Relaxed structures from a DFT study of these cases:
- the reaction Si(CF3COO)2* + CF3COOH(g) → Si(CF3COO)3* + H* (on O) at a top Si atom (originally bonded to 4 O) on amorphous SiO2 with 1.4 free OH per nm²
- a top Si atom (originally bonded to 4 O) carrying 2 CF3COO (the surface has 2 H on its O atoms) on amorphous SiO2 with 1.4 free OH per nm²
- a top Si atom (originally bonded to 4 O) carrying 3 CF3COO (the surface has 3 H on its O atoms) on amorphous SiO2 with 1.4 free OH per nm²

They can include metastable forms and reference structures, such as a clean host or a free molecule. Learned potentials proposed many of the starting structures, and made any amorphous part.

A slab (C6F9H11O64Si29), relaxed in r2SCAN+rVV10 with the first 34 atoms held:
119
Lattice="12.0481 0 0 -0.1842 12.0409 0 0 0 30" pbc="T T F"
H 6.495 8.504 6
H 1.397 2.37 6.221
H 5.891 4.253 6.189
H 11.44 11.547 6.235
O 0.269 11.591 6.618
O 0.771 2.226 6.933
O 8.161 3.645 7.092
H 10.633 4.226 7.212
Si 6.606 3.958 7.436
Si 6.571 8.685 7.449
Si 0.771 0.764 7.654
O 7.192 10.182 7.744
H 2.94 4.14 7.884
Si 9.444 3.98 8.027
O 5.941 2.668 8.148
O 7.549 7.546 8.092
O 5.076 8.57 8.086
O 2.237 0.405 8.21
O 6.488 5.182 8.481
O 9.145 0.083 8.704
O 11.695 0.874 8.784
O 9.067 5.368 8.81
O 3.884 10.753 8.875
O 9.703 2.679 8.951
Si 7.654 6.183 8.968
Si 7.948 10.878 9.001
Si 3.326 0.06 9.346
Si 10.2 1.178 9.301
Si 4.285 9.267 9.312
O 8.806 9.659 9.647
O 2.968 8.441 9.835
O 6.863 11.426 10.101
O 5.329 9.28 10.562
O 2.308 11.819 10.685
Si 3.113 4.308 9.36
O 4.459 1.146 9.636
Si 5.378 2.446 9.623
O 3.14 5.895 9.552
O 4.488 3.716 10.026
O 1.911 3.621 10.191
O 6.714 2.241 10.526
O 7.301 6.394 10.533
Si 2.867 7.046 10.631
O 10.352 1.127 10.889
O 1.428 6.868 11.306
Si 9.076 9.411 11.262
O 11.758 3.335 11.416
O 9.038 3.256 11.558
O 10.513 10.017 11.636
Si 1.316 3.386 11.682
O 4.097 7.118 11.692
Si 7.046 11.525 11.719
Si 7.669 2.45 11.773
Si 10.478 2.49 11.781
O 8.924 7.892 11.783
Si 7.62 6.936 12.021
Si 4.997 8.441 11.95
Si 1.917 0.297 12.12
O 7.95 10.268 12.098
O 1.856 1.935 12.207
O 8.208 0.844 12.252
O 0.236 11.783 12.391
O 6.416 7.933 12.542
O 11.342 5.996 12.634
O 5.754 11.826 12.631
O 1.586 4.661 12.661
Si 0.885 6.178 12.687
O 4.195 9.44 12.9
Si 11.208 10.704 12.934
O 6.81 2.938 12.998
O 7.726 5.776 13.14
O 2.717 11.693 13.22
O 10.494 1.933 13.284
H 10.833 6.263 13.425
Si 9.371 0.84 13.712
O -0.124 9.542 13.768
O 9.984 11.488 13.756
O 1.317 7.21 13.871
Si 3.41 10.406 13.933
O 5.289 5.492 14.142
H 7.155 8.482 14.152
Si 5.808 11.927 14.326
Si 6.857 5.48 14.54
Si 7.076 2.542 14.566
H 4.76 6.182 14.563
Si 0.959 8.631 14.603
O 8.487 1.72 14.728
O 2.314 9.535 14.702
O 7.284 11.377 14.681
O 9.992 6.813 14.831
H 7.451 10.378 14.763
O 5.925 1.429 14.857
O 7.635 8.906 14.878
O 4.566 11.065 14.877
O 7.165 3.996 15.221
O 7.256 6.551 15.632
O 4.762 7.872 15.722
F 11.932 5.338 15.949
C 9.995 6.702 16.038
O 0.367 8.315 16.056
Si 7.721 8.024 16.285
H 11.706 8.916 16.344
O 10.251 9.929 16.347
C 10.927 5.699 16.749
F 10.067 0.472 16.857
O 9.193 7.317 16.861
C 5.129 7.901 16.876
C 9.241 10.235 16.947
F 10.2 4.595 17.017
O 8.175 9.538 17.143
O 6.347 8.064 17.318
F 2.891 7.599 17.582
C 9.169 11.643 17.592
F 8.108 0.069 17.688
F 11.418 6.163 17.889
C 4.126 7.752 18.043
F 4.445 6.679 18.781
F 4.161 8.832 18.831
F 9.703 11.606 18.819

A slab (C6F9H11O64Si29), relaxed in r2SCAN+rVV10 with the first 34 atoms held:
119
Lattice="12.0481 0 0 -0.1842 12.0409 0 0 0 30" pbc="T T F"
H 6.495 8.504 6
H 1.397 2.37 6.221
H 5.891 4.253 6.189
H 11.44 11.547 6.236
O 0.269 11.591 6.618
O 0.771 2.226 6.933
O 8.161 3.645 7.092
H 10.633 4.226 7.212
Si 6.606 3.958 7.436
Si 6.571 8.685 7.449
Si 0.771 0.764 7.654
O 7.192 10.182 7.744
H 2.94 4.14 7.884
Si 9.444 3.98 8.027
O 5.941 2.668 8.148
O 7.549 7.546 8.092
O 5.076 8.57 8.086
O 2.237 0.405 8.21
O 6.488 5.182 8.481
O 9.145 0.083 8.704
O 11.695 0.874 8.784
O 9.067 5.368 8.81
O 3.884 10.753 8.875
O 9.703 2.679 8.951
Si 7.654 6.183 8.968
Si 7.948 10.878 9.001
Si 3.326 0.06 9.346
Si 10.2 1.178 9.301
Si 4.285 9.267 9.312
O 8.806 9.659 9.647
O 2.968 8.441 9.835
O 6.863 11.426 10.101
O 5.329 9.28 10.562
O 2.308 11.819 10.685
Si 3.047 4.29 9.375
O 4.466 1.139 9.635
Si 5.364 2.456 9.62
O 3.103 5.882 9.555
O 4.42 3.692 10.027
O 1.821 3.656 10.238
O 6.701 2.323 10.515
O 7.347 6.406 10.542
Si 2.895 7.047 10.627
O 10.347 1.052 10.884
O 1.462 6.902 11.332
Si 9.117 9.447 11.264
O 9.071 3.197 11.613
O 11.728 3.18 11.653
Si 1.281 3.351 11.747
O 4.139 7.099 11.672
O 10.567 10.009 11.686
Si 7.05 11.533 11.702
Si 7.658 2.455 11.776
O 8.998 7.906 11.798
Si 10.424 2.304 11.927
Si 5.037 8.432 11.943
Si 7.649 6.983 12.023
Si 1.972 0.293 12.149
O 7.983 10.286 12.074
O 8.12 0.861 12.185
O 1.94 1.935 12.238
H 10.78 6.785 12.5
O 6.458 7.963 12.511
O 0.3 11.773 12.485
O 5.732 11.789 12.593
O 1.532 4.666 12.712
O 11.357 6.032 12.673
Si 0.912 6.2 12.691
O 4.212 9.399 12.905
O 6.792 3.019 12.971
Si 11.215 10.729 13.009
O 7.784 5.832 13.152
O 2.826 11.718 13.231
O 10.325 1.654 13.37
O -0.069 9.549 13.846
Si 9.09 0.615 13.933
O 1.37 7.231 13.882
Si 3.562 10.452 13.933
O 9.987 11.363 13.886
Si 5.965 12.004 14.252
O 7.557 11.673 14.402
Si 7.036 2.654 14.546
Si 1.099 8.683 14.578
O 2.437 9.593 14.727
O 5.907 1.489 14.808
O 8.467 1.936 14.786
Si 7.452 5.634 14.76
O 4.788 11.046 14.848
O 6.985 4.123 15.201
O 6.292 6.632 15.243
O 8.863 5.965 15.476
H 6.606 7.386 15.767
O 0.598 8.286 16.083
F 10.783 1.059 16.268
H -0.082 6.822 16.372
O 11.478 5.965 16.493
H 0.049 8.929 16.547
H 0.029 4.618 16.616
Si 9.854 6.051 16.726
O 7.776 8.509 16.697
O 0.002 3.598 16.794
O 9.857 4.098 16.781
C 10.811 3.323 16.928
O 9.927 7.807 16.877
C 8.949 8.665 16.927
F 10.69 10.321 16.899
F 8.648 11.022 17.094
C 10.523 1.861 17.318
C 9.468 10.037 17.419
F 9.26 1.712 17.679
F 11.313 1.492 18.321
O 9.138 5.942 18.25
F 9.603 10.008 18.751
C 9.527 5.243 19.306
O 10.53 4.597 19.417
F 7.308 4.867 20.032
C 8.481 5.375 20.435
F 8.295 6.664 20.748
F 8.876 4.725 21.521

A slab (C6F9H11O64Si29), relaxed in r2SCAN+rVV10 with the first 34 atoms held:
119
Lattice="12.0481 0 0 -0.1842 12.0409 0 0 0 30" pbc="T T F"
H 6.495 8.504 6
H 1.397 2.37 6.221
H 5.891 4.253 6.189
H 11.44 11.547 6.235
O 0.269 11.591 6.618
O 0.771 2.226 6.933
O 8.161 3.645 7.092
H 10.633 4.226 7.212
Si 6.606 3.958 7.436
Si 6.571 8.685 7.449
Si 0.771 0.764 7.654
O 7.192 10.182 7.744
H 2.94 4.14 7.884
Si 9.444 3.98 8.027
O 5.941 2.668 8.148
O 7.549 7.546 8.092
O 5.076 8.57 8.086
O 2.237 0.405 8.21
O 6.488 5.182 8.481
O 9.145 0.083 8.704
O 11.695 0.874 8.784
O 9.067 5.368 8.81
O 3.884 10.753 8.875
O 9.703 2.679 8.951
Si 7.654 6.183 8.968
Si 7.948 10.878 9.001
Si 3.326 0.06 9.346
Si 10.2 1.178 9.301
Si 4.285 9.267 9.312
O 8.806 9.659 9.647
O 2.968 8.441 9.835
O 6.863 11.426 10.101
O 5.329 9.28 10.562
O 2.308 11.819 10.685
Si 3.126 4.315 9.353
O 3.185 5.901 9.534
O 4.458 1.144 9.636
Si 5.376 2.442 9.62
O 4.488 3.71 10.031
O 1.911 3.644 10.18
O 6.707 2.228 10.527
O 7.303 6.398 10.534
Si 2.877 7.041 10.617
O 10.355 1.137 10.89
O 1.417 6.843 11.235
Si 9.078 9.393 11.259
O 11.73 3.37 11.354
O 9.01 3.263 11.551
O 10.521 9.994 11.638
Si 1.284 3.405 11.654
O 4.077 7.124 11.704
Si 7.054 11.504 11.724
Si 7.654 2.438 11.774
Si 10.463 2.523 11.751
O 8.917 7.882 11.789
Si 7.594 6.947 12.036
Si 4.992 8.443 11.956
Si 1.907 0.31 12.109
O 7.977 10.267 12.099
O 8.223 0.838 12.246
O 1.792 1.942 12.179
O 0.255 11.731 12.41
O 11.289 6.03 12.512
O 6.399 7.938 12.544
O 1.528 4.673 12.646
Si 0.831 6.19 12.612
O 5.796 11.799 12.678
O 4.161 9.465 12.863
Si 11.193 10.689 12.939
O 6.794 2.885 13.012
O 7.701 5.758 13.135
O 2.736 11.758 13.21
O 10.502 1.974 13.262
H 10.771 6.381 13.269
Si 9.395 0.866 13.669
O 1.248 7.249 13.777
O 9.988 11.508 13.758
O 11.802 9.532 13.868
Si 3.384 10.434 13.891
O 5.245 5.393 14.098
Si 5.812 11.849 14.376
Si 6.802 5.428 14.502
H 4.723 6.093 14.528
Si 7.072 2.493 14.58
Si 0.929 8.634 14.573
O 2.247 9.578 14.619
O 8.49 1.66 14.729
O 10.013 7.024 14.658
O 7.234 11.229 14.76
O 5.947 1.364 14.893
O 4.521 11.038 14.884
O 7.172 3.963 15.209
H 7.487 10.39 15.23
F 11.929 5.236 15.336
O 7.14 6.546 15.582
O 4.298 7.561 15.567
C 10.026 6.615 15.813
H 9.188 9.091 15.755
O 8.249 9.143 15.961
O 0.396 8.331 16.064
C 10.963 5.458 16.238
F 10.225 4.334 16.319
C 4.81 8.193 16.468
Si 7.606 7.74 16.564
O 6.032 8.588 16.594
H 1.036 8.057 16.729
O 9.269 6.983 16.773
F 3.4 9.934 17.28
F 11.535 5.672 17.418
C 3.891 8.728 17.607
F 2.842 7.903 17.787
O 7.496 7.503 18.241
O 5.626 6.243 18.283
C 6.518 6.841 18.824
F 4.524 8.853 18.772
C 6.661 6.912 20.36
F 7.78 6.282 20.746
F 6.735 8.185 20.768
F 5.623 6.336 20.956

A slab (C6F9H11O64Si29), relaxed in r2SCAN+rVV10 with the first 34 atoms held:
119
Lattice="12.0481 0 0 -0.1842 12.0409 0 0 0 30" pbc="T T F"
H 6.495 8.504 6
H 1.397 2.37 6.221
H 5.891 4.253 6.189
H 11.44 11.547 6.235
O 0.269 11.591 6.618
O 0.771 2.226 6.933
O 8.161 3.645 7.092
H 10.633 4.226 7.212
Si 6.606 3.958 7.436
Si 6.571 8.685 7.449
Si 0.771 0.764 7.654
O 7.192 10.182 7.744
H 2.94 4.14 7.884
Si 9.444 3.98 8.027
O 5.941 2.668 8.148
O 7.549 7.546 8.092
O 5.076 8.57 8.086
O 2.237 0.405 8.21
O 6.488 5.182 8.481
O 9.145 0.083 8.704
O 11.695 0.874 8.784
O 9.067 5.368 8.81
O 3.884 10.753 8.875
O 9.703 2.679 8.951
Si 7.654 6.183 8.968
Si 7.948 10.878 9.001
Si 3.326 0.06 9.346
Si 10.2 1.178 9.301
Si 4.285 9.267 9.312
O 8.806 9.659 9.647
O 2.968 8.441 9.835
O 6.863 11.426 10.101
O 5.329 9.28 10.562
O 2.308 11.819 10.685
Si 3.04 4.284 9.374
O 4.469 1.138 9.638
Si 5.366 2.458 9.622
O 3.081 5.875 9.563
O 4.412 3.688 10.028
O 1.808 3.633 10.223
O 6.711 2.341 10.51
O 7.346 6.383 10.547
Si 2.883 7.048 10.63
O 10.383 1.072 10.883
O 1.449 6.893 11.342
Si 9.115 9.444 11.265
O 9.089 3.207 11.624
O 11.725 3.248 11.709
Si 1.303 3.347 11.749
O 4.123 7.104 11.676
O 10.562 10.018 11.685
Si 7.057 11.541 11.701
Si 7.669 2.46 11.773
O 8.972 7.914 11.772
Si 10.441 2.307 11.936
Si 5.034 8.43 11.944
Si 7.653 6.983 12.024
O 7.985 10.294 12.077
Si 1.97 0.281 12.15
O 8.135 0.869 12.168
O 1.929 1.923 12.233
H 10.933 5.414 12.402
O 6.447 7.947 12.509
O 0.297 11.77 12.481
O 5.74 11.807 12.592
O 1.62 4.659 12.691
Si 0.97 6.185 12.725
O 11.413 6.099 12.876
O 4.214 9.403 12.907
O 6.804 3.02 12.969
Si 11.217 10.721 13.008
O 7.806 5.839 13.163
O 2.824 11.713 13.234
O 10.342 1.65 13.372
O -0.044 9.554 13.841
Si 9.106 0.616 13.942
O 1.428 7.229 13.897
Si 3.572 10.455 13.939
O 9.997 11.361 13.894
Si 5.973 12.019 14.25
O 7.565 11.686 14.397
Si 7.05 2.666 14.548
Si 1.12 8.687 14.564
O 2.451 9.597 14.747
O 5.922 1.502 14.812
O 8.485 1.948 14.784
Si 7.479 5.65 14.776
O 4.798 11.059 14.846
O 7.003 4.136 15.191
O 6.341 6.692 15.218
O 8.897 5.953 15.498
H 6.585 7.295 15.934
O 11.901 3.723 16.125
O 0.585 8.272 16.066
F 10.906 1.12 16.172
H 11.882 5.111 16.243
H -0.047 6.931 16.316
O 11.492 6.065 16.535
H 0.001 8.907 16.501
C 10.839 3.443 16.692
Si 9.812 6.069 16.806
O 9.966 7.839 16.832
F 10.695 10.332 16.845
O 9.916 4.251 17.031
O 7.79 8.427 16.99
C 8.973 8.659 17.018
F 8.646 11.02 17.006
C 10.629 1.986 17.159
C 9.481 10.071 17.395
F 9.398 1.764 17.594
O 7.171 5.259 18.062
F 11.486 1.745 18.162
O 9.227 6.131 18.387
F 9.627 10.14 18.723
C 8.039 5.676 18.771
C 7.906 5.79 20.304
F 6.726 5.342 20.711
F 8.034 7.069 20.684
F 8.868 5.077 20.908

A slab (C6F9H11O64Si29), relaxed in r2SCAN+rVV10 with the first 34 atoms held:
119
Lattice="12.0481 0 0 -0.1842 12.0409 0 0 0 30" pbc="T T F"
H 6.495 8.504 6
H 1.397 2.37 6.221
H 5.891 4.253 6.189
H 11.44 11.547 6.236
O 0.269 11.591 6.618
O 0.771 2.226 6.933
O 8.161 3.645 7.092
H 10.633 4.226 7.212
Si 6.606 3.958 7.436
Si 6.571 8.685 7.449
Si 0.771 0.764 7.654
O 7.192 10.182 7.744
H 2.94 4.14 7.884
Si 9.444 3.98 8.027
O 5.941 2.668 8.148
O 7.549 7.546 8.092
O 5.076 8.57 8.086
O 2.237 0.405 8.21
O 6.488 5.182 8.481
O 9.145 0.083 8.704
O 11.695 0.874 8.784
O 9.067 5.368 8.81
O 3.884 10.753 8.875
O 9.703 2.679 8.951
Si 7.654 6.183 8.968
Si 7.948 10.878 9.001
Si 3.326 0.06 9.346
Si 10.2 1.178 9.301
Si 4.285 9.267 9.312
O 8.806 9.659 9.647
O 2.968 8.441 9.835
O 6.863 11.426 10.101
O 5.329 9.28 10.562
O 2.308 11.819 10.685
Si 2.905 4.278 9.384
Si 5.319 2.52 9.622
O 2.973 5.869 9.591
O 4.487 1.139 9.653
O 4.274 3.679 10.004
O 1.67 3.644 10.266
O 7.362 6.446 10.542
O 6.607 2.72 10.562
Si 2.889 7.059 10.651
O 10.4 1.043 10.896
Si 9.196 9.498 11.245
O 1.494 6.955 11.44
O 10.713 9.952 11.574
Si 7.666 2.566 11.748
O 9.142 3.233 11.662
O 4.173 7.106 11.657
Si 7.145 11.622 11.668
O 8.032 1.004 11.832
Si 1.262 3.301 11.824
O 9.031 7.967 11.791
Si 5.059 8.447 11.936
O 11.734 3.01 11.993
Si 7.692 7.05 12
Si 10.35 2.187 12.053
O 8.154 10.428 12.079
Si 2.067 0.293 12.173
O 2.054 1.931 12.257
O 6.495 8.026 12.518
O 0.396 11.768 12.507
H 10.942 6.89 12.644
O 1.578 4.641 12.742
O 5.868 11.76 12.65
Si 1.032 6.194 12.796
O 11.467 6.124 12.903
O 4.281 9.397 12.947
Si 11.441 10.558 12.905
O 6.968 3.079 13.071
O 7.806 5.936 13.161
O 2.935 11.715 13.248
O 10.043 1.509 13.495
O 0.272 9.359 13.564
O 10.279 11.038 13.923
O 1.639 7.131 14.009
Si 3.706 10.486 13.982
Si 6.288 0.058 14.255
Si 9.553 0.256 14.436
O 7.735 11.945 14.439
Si 1.331 8.642 14.556
Si 6.813 2.908 14.662
Si 7.308 5.71 14.722
H 6.546 7.797 14.726
O 5.907 1.552 14.8
F 11.188 3.905 14.83
O 2.611 9.605 14.816
O 4.958 11.085 14.869
O 6.34 4.423 15.035
H 9.491 5.749 15.244
O 6.518 7.004 15.267
O 9.527 8.189 15.259
O 8.161 2.605 15.522
O 8.674 5.342 15.552
H 8.652 3.424 15.715
F 0.681 2.771 15.848
O 10.006 0.471 15.969
C 11.82 3.718 15.997
O 0.636 8.469 16.02
F 7.395 9.594 16.152
H 9.467 1.114 16.441
O 11.568 6.036 16.421
C 9.456 8.464 16.423
C 0.422 5.037 16.466
O 1.552 5.136 16.829
F 10.913 3.324 16.903
Si 11.868 7.554 17.012
C 8.245 9.163 17.083
O 10.382 8.197 17.346
F 8.645 10.207 17.809
F 7.616 8.301 17.883
O 0.607 7.536 18.452
O 11.699 5.723 19.404
C 0.432 6.623 19.423
F 2.669 6.808 20.147
C 1.41 6.902 20.584
F 1.216 8.138 21.06
F 1.225 6.03 21.563

A slab (C6F9H11O64Si29), relaxed in r2SCAN+rVV10 with the first 34 atoms held:
119
Lattice="12.0481 0 0 -0.1842 12.0409 0 0 0 30" pbc="T T F"
H 6.495 8.504 6
H 1.397 2.37 6.221
H 5.891 4.253 6.189
H 11.44 11.547 6.235
O 0.269 11.591 6.618
O 0.771 2.226 6.933
O 8.161 3.645 7.092
H 10.633 4.226 7.212
Si 6.606 3.958 7.436
Si 6.571 8.685 7.449
Si 0.771 0.764 7.654
O 7.192 10.182 7.744
H 2.94 4.14 7.884
Si 9.444 3.98 8.027
O 5.941 2.668 8.148
O 7.549 7.546 8.092
O 5.076 8.57 8.086
O 2.237 0.405 8.21
O 6.488 5.182 8.481
O 9.145 0.083 8.704
O 11.695 0.874 8.784
O 9.067 5.368 8.81
O 3.884 10.753 8.875
O 9.703 2.679 8.951
Si 7.654 6.183 8.968
Si 7.948 10.878 9.001
Si 3.326 0.06 9.346
Si 10.2 1.178 9.301
Si 4.285 9.267 9.312
O 8.806 9.659 9.647
O 2.968 8.441 9.835
O 6.863 11.426 10.101
O 5.329 9.28 10.562
O 2.308 11.819 10.685
Si 2.917 4.279 9.383
Si 5.32 2.515 9.617
O 2.98 5.868 9.605
O 4.488 1.136 9.652
O 4.289 3.682 10.007
O 1.681 3.616 10.237
O 6.635 2.677 10.527
O 7.371 6.437 10.548
Si 2.873 7.063 10.661
O 10.413 1.058 10.896
Si 9.193 9.497 11.25
O 1.479 6.955 11.441
O 9.147 3.245 11.648
O 10.7 9.965 11.601
Si 7.678 2.561 11.724
O 4.155 7.124 11.672
Si 7.144 11.629 11.665
O 8.059 0.998 11.849
Si 1.294 3.308 11.808
O 9.014 7.975 11.807
Si 5.047 8.457 11.941
Si 10.375 2.226 12.024
O 11.756 3.036 11.99
Si 7.685 7.043 12.012
O 8.152 10.438 12.087
Si 2.071 0.29 12.175
O 2.059 1.925 12.244
O 6.483 8.021 12.515
O 0.401 11.76 12.524
O 1.653 4.643 12.69
O 5.886 11.798 12.667
Si 1.06 6.181 12.817
O 11.505 6.011 12.91
H 10.944 6.792 12.872
Si 11.466 10.534 12.929
O 6.938 3.08 13.016
O 4.32 9.428 12.967
O 7.791 5.95 13.196
O 2.948 11.728 13.246
O 10.058 1.534 13.475
O 0.263 9.341 13.598
O 1.658 7.138 14
Si 3.689 10.49 14.002
O 10.288 11.056 13.952
Si 6.276 0.087 14.272
Si 9.516 0.259 14.316
O 7.744 11.929 14.489
Si 6.807 2.995 14.611
H 6.33 7.775 14.596
Si 1.31 8.613 14.645
Si 7.207 5.746 14.734
O 5.979 1.592 14.829
O 2.598 9.616 14.814
O 6.18 4.466 14.921
O 4.948 11.126 14.881
F 0.62 2.36 15.034
O 6.481 7.085 15.248
O 8.21 2.914 15.412
F 1.076 4.436 15.497
O 8.474 5.375 15.671
H 10.294 1.683 15.835
O 9.929 0.759 15.894
C 0.817 3.246 16.037
O 0.677 8.468 16.101
O 10.486 3.321 16.177
H 0.159 7.683 16.357
Si 8.952 4.041 16.49
H 9.144 0.874 16.647
F 1.868 2.852 16.738
O 11.161 6.229 16.697
C 11.607 3.32 16.936
O 8.209 1.038 17.609
C 10.421 6.038 17.641
O 8.073 3.293 17.81
O 9.566 5.08 17.785
C 7.727 2.083 18.039
O 11.664 3.304 18.122
F 5.425 2.381 18.265
F 11.381 7.895 18.761
C 10.419 6.98 18.867
F 9.239 7.615 18.944
C 6.499 1.991 18.974
F 6.305 0.751 19.396
F 6.633 2.797 20.023
F 10.603 6.296 19.998
